Relaxed surfaces of Pb2HfReO6 (C2/m)

Miller indices refer to the conventional cell with roughly a = 9.8 Å, b = 5.7 Å, c = 5.7 Å, beta = 125.4°. A slab's termination, or an adsorbate's site, needn't be the most stable one. Unless it was free, the lattice is the bulk crystal's, which may come from another functional.

A (110) slab (6 Hf, 36 O, 12 Pb and 6 Re atoms), relaxed in r2SCAN with the first 22 atoms held:
60
Lattice="5.7332 0 0 0.0846 9.9775 0 0 0 29.0186" pbc="T T F"
Re 2.885 1.662 12.173
Re 0.061 6.651 12.173
O 0.224 4.906 13.171
O 3.133 9.895 13.171
O 1.316 2.205 13.321
Pb 2.888 4.938 13.343
O 4.225 7.194 13.321
Pb 5.797 9.927 13.343
O 4.116 2.593 13.478
O 1.292 7.582 13.478
Hf 0.037 3.324 14.509
Hf 2.945 8.313 14.509
O 1.69 4.055 15.541
O 4.599 9.044 15.541
Pb 2.918 1.71 15.675
O 4.49 4.443 15.698
Pb 0.094 6.699 15.675
O 1.666 9.432 15.698
O 5.582 1.742 15.847
O 2.758 6.731 15.847
Re 2.921 4.986 16.846
Re 0.097 9.975 16.846
Pb 5.267 5.1 7.44
Pb 2.262 2.535 7.773
Re 3.109 8.307 8.326
O 3.555 6.485 8.364
O 4.365 9.608 8.404
O 1.388 8.85 8.54
O 1.325 4.488 8.647
O 4.08 3.798 8.744
O 0.621 1.745 8.907
Hf 0.075 0.031 9.831
Hf 2.889 5.063 9.941
Pb 5.705 3.231 10.656
O 4.443 1.088 11.045
O 4.47 5.8 11.004
O 1.616 0.62 11.103
O 1.594 6.131 11.091
O 2.708 3.422 11.159
Pb 2.999 8.328 11.209
O 5.608 8.41 11.177
O 3.107 3.227 17.842
Pb 5.717 3.309 17.81
O 1.282 1.04 17.915
O 1.388 5.506 17.927
O 0.274 8.215 17.86
O 4.188 0.572 17.974
O 4.245 5.837 18.015
Pb 3.01 8.406 18.362
Hf 0.092 6.574 19.077
Hf 2.822 1.629 19.187
O 2.361 9.892 20.112
O 4.634 7.839 20.274
O 1.657 7.15 20.371
O 1.594 2.788 20.478
O 4.35 2.029 20.615
Re 5.606 3.33 20.693
O 5.16 5.152 20.655
Pb 0.718 9.103 21.245
Pb 3.447 6.537 21.578

A (110) slab (6 Hf, 36 O, 12 Pb and 6 Re atoms), relaxed in r2SCAN with the first 28 atoms held:
60
Lattice="5.7332 0 0 0.0846 9.9775 0 0 0 28.8688" pbc="T T F"
O 4.526 2.396 11.867
O 1.702 7.384 11.867
Pb 0.021 0.051 12.001
O 1.593 2.784 12.023
Pb 2.93 5.039 12.001
O 4.502 7.772 12.023
O 2.685 0.083 12.173
O 5.593 5.072 12.173
Re 5.757 3.327 13.171
Re 2.933 8.315 13.171
O 0.188 1.582 14.17
O 3.097 6.571 14.17
Pb 2.852 1.614 14.342
O 4.188 3.87 14.319
Pb 5.76 6.603 14.342
O 1.364 8.858 14.319
O 1.255 4.258 14.476
O 4.164 9.246 14.476
Hf 0 0 15.508
Hf 2.909 4.989 15.508
O 1.654 0.731 16.539
O 4.563 5.72 16.539
O 4.454 1.119 16.696
Pb 0.057 3.375 16.674
O 1.63 6.108 16.696
Pb 2.966 8.364 16.674
O 2.721 3.407 16.846
O 5.63 8.396 16.846
O 5.508 0.871 7.043
O 2.685 5.86 7.043
Re 5.666 0.417 8.657
Re 2.842 5.405 8.657
O 1.528 0.857 9.55
Pb 5.541 3.356 9.597
O 4.436 5.845 9.551
Pb 2.716 8.344 9.596
O 4.124 0.478 9.693
O 1.3 5.467 9.692
O 3.15 3.543 9.761
O 0.327 8.533 9.761
Hf 2.867 1.779 10.812
Hf 5.776 6.768 10.812
Re 2.841 1.65 17.848
Re 5.75 6.639 17.848
O 0.171 4.818 18.695
O 3.08 9.806 18.694
O 1.137 2.174 18.848
O 4.047 7.163 18.849
Pb 5.691 0.163 19.028
Pb 2.868 5.152 19.03
O 4.017 2.262 19.448
O 1.192 7.252 19.447
Hf 5.538 3.423 20.098
Hf 2.713 8.412 20.099
O 4.395 4.833 20.962
O 1.572 9.825 20.961
O 0.937 2.977 21.597
O 3.841 7.961 21.599
Pb 2.58 1.627 21.691
Pb 5.486 6.613 21.691

A (20-1) slab (6 Hf, 36 O, 12 Pb and 6 Re atoms), relaxed in r2SCAN with the first 22 atoms held:
60
Lattice="5.7332 0 0 0.0116 9.921 0 0 0 29.0984" pbc="T T F"
Re 2.969 1.705 12.199
Re 0.109 6.665 12.199
O 1.4 0.806 13.096
O 4.273 5.766 13.096
Pb 0.142 3.382 13.42
Pb 3.014 8.343 13.42
O 4.201 0.788 13.514
O 2.806 3.231 13.508
O 1.34 5.749 13.514
O 5.678 8.191 13.508
Hf 0.121 0.062 14.549
Hf 2.994 5.022 14.549
O 0.309 1.853 15.59
O 4.647 4.296 15.584
O 3.181 6.814 15.59
O 1.786 9.256 15.584
Pb 2.973 1.702 15.678
Pb 0.112 6.662 15.678
O 1.714 4.278 16.002
O 4.587 9.239 16.002
Re 0.145 3.379 16.899
Re 3.018 8.34 16.899
Pb 3.639 1.061 7.889
O 1.512 3.672 8.212
Re 2.816 4.833 8.216
O 4.482 4.177 8.407
O 4.127 8.936 8.365
Pb 5.665 7.306 8.474
O 2.844 6.567 8.576
O 5.375 1.572 8.997
O 1.263 8.955 9.01
Hf 0.07 3.32 9.921
Hf 2.92 8.364 9.944
O 4.717 7.52 10.725
Pb 0.097 0.112 10.783
O 3.137 0.155 10.928
O 0.292 5.117 10.913
O 1.64 2.601 10.962
O 4.454 2.77 11.319
Pb 2.826 4.935 11.25
O 1.793 7.399 11.36
O 1.333 7.607 17.74
Pb 0.289 0.148 17.848
O 4.394 2.315 17.781
O 1.477 2.482 18.132
O 5.711 4.934 18.162
O 2.836 9.887 18.188
Pb 3.02 4.972 18.313
O 4.143 7.485 18.374
Hf 3.044 1.765 19.177
Hf 0.208 6.636 19.156
O 3.472 3.513 20.103
O 1.867 6.052 20.088
O 0.282 8.441 20.522
Pb 3.194 7.706 20.617
O 4.361 0.91 20.697
O 4.732 6.07 20.735
Re 0.294 0.254 20.881
O 1.594 1.42 20.882
Pb 5.17 4.029 21.256

A (001) slab (6 Hf, 36 O, 12 Pb and 6 Re atoms), relaxed in r2SCAN with the first 22 atoms held:
60
Lattice="5.7347 0 0 -0.0128 9.9208 0 0 0 29.0949" pbc="T T F"
Re 2.922 4.928 12.198
Re 0.048 9.889 12.198
O 1.672 0.665 13.2
O 3.119 3.194 13.209
O 4.533 5.626 13.2
O 0.245 8.155 13.209
Pb 0.04 3.288 13.327
Pb 2.901 8.248 13.327
O 4.556 0.689 13.618
O 1.682 5.649 13.618
Hf 2.947 1.61 14.547
Hf 0.073 6.571 14.547
O 1.338 2.532 15.476
O 4.199 7.493 15.476
Pb 2.98 4.893 15.768
Pb 0.106 9.854 15.768
O 2.774 0.027 15.885
O 4.222 2.555 15.895
O 5.635 4.987 15.885
O 1.348 7.516 15.895
Re 0.098 3.253 16.897
Re 2.959 8.214 16.897
Pb 5.335 0.558 8.006
Re 0.164 6.735 8.2
O 1.657 7.647 8.16
Pb 3.064 4.154 8.349
O 4.647 2.555 8.417
O 0.339 4.957 8.462
O 4.239 7.195 8.567
O 3.477 0.022 8.9
O 1.723 2.55 9.036
Hf 0.09 3.295 9.93
Hf 2.88 8.317 9.899
O 4.03 4.228 10.603
O 1.292 9.192 10.743
Pb 2.926 1.518 10.79
O 5.61 1.697 11.143
O 2.648 6.657 11.153
O 1.221 4.311 11.303
Pb 0.132 6.603 11.261
O 4.209 8.967 11.302
Pb 2.888 1.579 17.834
O 1.799 3.871 17.792
O 4.533 9.134 17.794
O 0.372 1.524 17.943
O 3.144 6.484 17.952
Pb 0.094 6.663 18.306
O 1.713 8.911 18.351
O 4.725 3.953 18.491
Hf 2.929 4.887 19.165
Hf 0.126 9.785 19.195
O 1.297 5.63 20.06
O 5.279 8.158 20.196
O 4.514 0.985 20.526
O 2.683 3.222 20.632
Pb 5.691 4.023 20.743
O 4.109 5.625 20.678
O 1.362 0.531 20.937
Re 2.855 1.445 20.896
Pb 3.426 7.621 21.097

A (11-1) slab (4 Hf, 24 O, 8 Pb and 4 Re atoms), relaxed in r2SCAN with the first 20 atoms held:
40
Lattice="5.7347 0 0 0.0365 5.7331 0 0 0 29.4923" pbc="T T F"
O 4.175 1.337 11.565
Hf 0.049 0.048 11.788
O 1.324 1.693 11.786
Re 2.935 2.914 11.788
O 4.546 4.135 11.79
O 1.695 4.491 12.011
O 3.132 2.749 13.789
Pb 0.053 2.899 13.779
Pb 2.956 0.087 13.862
O 5.612 0.237 13.853
O 1.351 4.228 15.63
Re 0.074 0.072 15.853
O 1.685 1.293 15.856
Hf 2.96 2.938 15.853
O 4.235 4.584 15.851
O 4.568 1.649 16.076
Pb 2.927 0.057 17.844
Pb 0.132 2.977 17.927
O 2.787 3.127 17.918
O 0.307 5.64 17.854
O 1.496 4.317 7.492
O 1.538 1.391 7.795
Hf 2.931 2.912 7.844
O 4.418 4.334 7.786
Re 0.162 5.691 7.802
O 4.408 1.434 7.963
Pb 3.032 0.084 9.555
Pb 0.047 2.791 9.661
O 0.148 5.728 9.698
O 2.789 3.036 9.781
O 4.109 1.237 19.688
Hf 0.167 0.062 19.948
Re 3.018 2.959 19.941
O 1.294 1.85 19.988
O 4.752 4.052 19.999
O 1.902 4.652 20.151
Pb 3.23 0.331 21.95
O 5.51 0.462 21.915
O 3.386 2.62 21.872
Pb 5.751 2.801 21.928
